Relaxed crystal structures

Ag2WSe4 (I-42m), relaxed in r2SCAN+rVV10:
{"group": "I-42m", "cell": {"a": 5.991, "c": 10.372}, "sites": [["Ag", "4c", 0, 0.5, 0], ["W", "2a", 0, 0, 0], ["Se", "8i", 0.218, 0.218, 0.1437]]}

WTeSe (C2/m), relaxed in r2SCAN+rVV10:
{"group": "C2/m", "cell": {"a": 15.1, "b": 3.351, "c": 6.243, "beta": 114.61}, "sites": [["W", "4i", 0.2428, 0, 0.316], ["Te", "4i", 0.1385, 0, 0.8187], ["Se", "4i", 0.386, 0, 0.7168]]}

K2WSe4 (Pnma), relaxed in r2SCAN+rVV10:
{"group": "Pnma", "cell": {"a": 9.685, "b": 7.117, "c": 12.515}, "sites": [["K", "4c", 0.0514, 0.25, 0.155], ["K", "4c", 0.3407, 0.25, 0.8833], ["W", "4c", 0.2508, 0.25, 0.5657], ["Se", "4c", 0.2214, 0.25, 0.3819], ["Se", "4c", 0.4841, 0.25, 0.6129], ["Se", "8d", 0.1422, 0.5101, 0.6364]]}

Rb2WSe4 (Pnma), relaxed in r2SCAN+rVV10:
{"group": "Pnma", "cell": {"a": 9.983, "b": 7.243, "c": 12.764}, "sites": [["Rb", "4c", 0.0455, 0.25, 0.1593], ["Rb", "4c", 0.3393, 0.25, 0.8883], ["W", "4c", 0.2493, 0.25, 0.5722], ["Se", "4c", 0.2139, 0.25, 0.3929], ["Se", "4c", 0.4775, 0.25, 0.612], ["Se", "8d", 0.1481, 0.5071, 0.644]]}

Cs2WSe4 (Pnma), relaxed in r2SCAN+rVV10:
{"group": "Pnma", "cell": {"a": 10.355, "b": 7.457, "c": 13.093}, "sites": [["Cs", "4c", 0.041, 0.25, 0.1624], ["Cs", "4c", 0.3403, 0.25, 0.8954], ["W", "4c", 0.249, 0.25, 0.5789], ["Se", "4c", 0.2087, 0.25, 0.405], ["Se", "4c", 0.4701, 0.25, 0.6114], ["Se", "8d", 0.1555, 0.5014, 0.6509]]}
